Relaxed structures from a DFT study of CH3C(C)C(C)(CH3)O adsorbed on Ru(0001)

They can include metastable forms and reference structures, such as a clean host or a free molecule. Learned potentials proposed many of the starting structures, and made any amorphous part.

A slab (C6H6ORu64), relaxed in rev-vdW-DF2 with the first 32 atoms held:
77
Lattice="10.8425 0 0 -5.4212 9.3898 0 0 0 25" pbc="T T F"
Ru 0 1.565 6
Ru 2.711 1.565 6
Ru 5.421 1.565 6
Ru 8.132 1.565 6
Ru -1.355 3.912 6
Ru 1.355 3.912 6
Ru 4.066 3.912 6
Ru 6.777 3.912 6
Ru -2.711 6.26 6
Ru 0 6.26 6
Ru 2.711 6.26 6
Ru 5.421 6.26 6
Ru -4.066 8.607 6
Ru -1.355 8.607 6
Ru 1.355 8.607 6
Ru 4.066 8.607 6
Ru 1.355 0.783 8.138
Ru 4.066 0.783 8.138
Ru 6.777 0.783 8.138
Ru 9.487 0.783 8.138
Ru 0 3.13 8.138
Ru 2.711 3.13 8.138
Ru 5.421 3.13 8.138
Ru 8.132 3.13 8.138
Ru -1.355 5.477 8.138
Ru 1.355 5.477 8.138
Ru 4.066 5.477 8.138
Ru 6.777 5.477 8.138
Ru -2.711 7.825 8.138
Ru 0 7.825 8.138
Ru 2.711 7.825 8.138
Ru 5.421 7.825 8.138
Ru 0.004 1.537 10.23
Ru 2.714 1.574 10.277
Ru 5.427 1.563 10.274
Ru 8.136 1.571 10.273
Ru -1.357 3.897 10.251
Ru 1.37 3.901 10.255
Ru 4.058 3.909 10.288
Ru 6.797 3.907 10.28
Ru -2.712 6.262 10.265
Ru 0.003 6.252 10.273
Ru 2.734 6.253 10.261
Ru 5.429 6.263 10.271
Ru -4.053 8.594 10.27
Ru -1.344 8.606 10.289
Ru 1.359 8.606 10.273
Ru 4.069 8.598 10.271
Ru 1.352 0.744 12.325
Ru 4.049 0.825 12.34
Ru 6.787 0.811 12.339
Ru 9.5 0.758 12.325
Ru 5.423 3.131 12.34
Ru 4.118 5.498 12.332
Ru 6.759 5.493 12.33
Ru -2.708 7.834 12.33
Ru 5.43 7.835 12.328
Ru 2.749 7.851 12.319
Ru -0.023 3.06 12.375
Ru 8.092 3.115 12.447
Ru -1.356 5.519 12.377
Ru 1.378 5.616 12.367
Ru -0.015 7.838 12.351
Ru 2.722 3.139 12.45
C 1.241 3.961 13.59
C -1.334 3.867 13.676
O 1.171 6.149 14.316
C -0.859 4.826 14.584
C 0.699 4.852 14.73
H -2.737 5.522 15.368
C -1.674 5.503 15.647
H -1.33 6.537 15.805
C 1.203 4.524 16.124
H 2.301 4.495 16.112
H 0.823 3.542 16.447
H -1.579 4.965 16.607
H 0.877 5.293 16.838

A slab (C6H6ORu64), relaxed in rev-vdW-DF2 with the first 32 atoms held:
77
Lattice="10.8425 0 0 -5.4212 9.3898 0 0 0 25" pbc="T T F"
Ru 0 1.565 6
Ru 2.711 1.565 6
Ru 5.421 1.565 6
Ru 8.132 1.565 6
Ru -1.355 3.912 6
Ru 1.355 3.912 6
Ru 4.066 3.912 6
Ru 6.777 3.912 6
Ru -2.711 6.26 6
Ru 0 6.26 6
Ru 2.711 6.26 6
Ru 5.421 6.26 6
Ru -4.066 8.607 6
Ru -1.355 8.607 6
Ru 1.355 8.607 6
Ru 4.066 8.607 6
Ru 1.355 0.783 8.138
Ru 4.066 0.783 8.138
Ru 6.777 0.783 8.138
Ru 9.487 0.783 8.138
Ru 0 3.13 8.138
Ru 2.711 3.13 8.138
Ru 5.421 3.13 8.138
Ru 8.132 3.13 8.138
Ru -1.355 5.477 8.138
Ru 1.355 5.477 8.138
Ru 4.066 5.477 8.138
Ru 6.777 5.477 8.138
Ru -2.711 7.825 8.138
Ru 0 7.825 8.138
Ru 2.711 7.825 8.138
Ru 5.421 7.825 8.138
Ru -0.008 1.557 10.267
Ru 2.726 1.565 10.264
Ru 5.409 1.568 10.297
Ru 8.129 1.562 10.27
Ru -1.352 3.911 10.267
Ru 1.364 3.907 10.258
Ru 4.074 3.908 10.266
Ru 6.787 3.903 10.277
Ru -2.721 6.242 10.27
Ru 0.002 6.26 10.267
Ru 2.72 6.257 10.262
Ru 5.425 6.269 10.275
Ru -4.066 8.595 10.259
Ru -1.354 8.623 10.268
Ru 1.356 8.606 10.274
Ru 4.079 8.602 10.264
Ru 6.787 0.781 12.333
Ru 9.451 0.801 12.327
Ru -0.034 3.142 12.323
Ru 5.457 3.136 12.334
Ru 8.139 3.131 12.33
Ru -1.349 5.449 12.322
Ru 6.788 5.445 12.325
Ru 1.379 5.458 12.324
Ru 4.072 5.491 12.336
Ru 0.037 7.821 12.32
Ru 2.746 7.816 12.33
Ru 1.31 0.846 12.401
Ru 2.711 3.246 12.396
Ru -2.606 7.758 12.382
Ru 5.357 7.795 12.433
Ru 4.13 0.732 12.521
C 2.796 1.746 13.646
C -4.061 8.5 13.576
O -1.831 8.713 14.115
C 1.974 1.087 14.585
C -3.171 8.981 14.707
H 0.824 2.789 15.214
C 1.059 1.77 15.557
H 0.117 1.213 15.675
H -3.065 7.244 15.945
C -3.258 8.32 16.057
H 1.541 1.837 16.548
H -4.261 8.452 16.487
H -2.51 8.751 16.738

A slab (C6H6ORu64), relaxed in rev-vdW-DF2 with the first 32 atoms held:
77
Lattice="10.8425 0 0 -5.4212 9.3898 0 0 0 25" pbc="T T F"
Ru 0 1.565 6
Ru 2.711 1.565 6
Ru 5.421 1.565 6
Ru 8.132 1.565 6
Ru -1.355 3.912 6
Ru 1.355 3.912 6
Ru 4.066 3.912 6
Ru 6.777 3.912 6
Ru -2.711 6.26 6
Ru 0 6.26 6
Ru 2.711 6.26 6
Ru 5.421 6.26 6
Ru -4.066 8.607 6
Ru -1.355 8.607 6
Ru 1.355 8.607 6
Ru 4.066 8.607 6
Ru 1.355 0.783 8.138
Ru 4.066 0.783 8.138
Ru 6.777 0.783 8.138
Ru 9.487 0.783 8.138
Ru 0 3.13 8.138
Ru 2.711 3.13 8.138
Ru 5.421 3.13 8.138
Ru 8.132 3.13 8.138
Ru -1.355 5.477 8.138
Ru 1.355 5.477 8.138
Ru 4.066 5.477 8.138
Ru 6.777 5.477 8.138
Ru -2.711 7.825 8.138
Ru 0 7.825 8.138
Ru 2.711 7.825 8.138
Ru 5.421 7.825 8.138
Ru 5.423 6.23 10.229
Ru 0.012 1.558 10.274
Ru 2.721 1.568 10.266
Ru 5.424 1.568 10.272
Ru 8.118 1.558 10.262
Ru -1.346 3.908 10.273
Ru 1.358 3.915 10.289
Ru 4.067 3.898 10.27
Ru 6.787 3.902 10.272
Ru -2.708 6.262 10.275
Ru 0.006 6.258 10.274
Ru 2.715 6.272 10.276
Ru -4.049 8.594 10.254
Ru -1.36 8.606 10.28
Ru 1.382 8.599 10.287
Ru 4.064 8.594 10.254
Ru 4.091 0.801 12.331
Ru 6.728 0.796 12.332
Ru 0.027 3.145 12.349
Ru 2.715 3.136 12.33
Ru 5.421 3.14 12.328
Ru 8.105 3.157 12.321
Ru 4.068 5.44 12.322
Ru -1.363 5.506 12.336
Ru 1.376 5.522 12.343
Ru 6.763 5.451 12.327
Ru 0.006 7.826 12.339
Ru 1.361 0.83 12.379
Ru 9.475 0.922 12.369
Ru -2.662 7.813 12.442
Ru 5.447 7.754 12.372
Ru 2.705 7.831 12.458
C 4.189 8.651 13.589
C -4.08 8.564 13.67
O 9.675 1.445 14.32
C 0.863 0.123 14.587
C 10.148 0.148 14.732
H 2.74 0.813 15.378
C 1.678 0.788 15.658
H 1.331 1.819 15.829
H 3.125 9.177 16.113
C 4.224 9.203 16.125
H 4.602 8.22 16.443
H 1.586 0.237 16.61
H 9.972 0.579 16.842
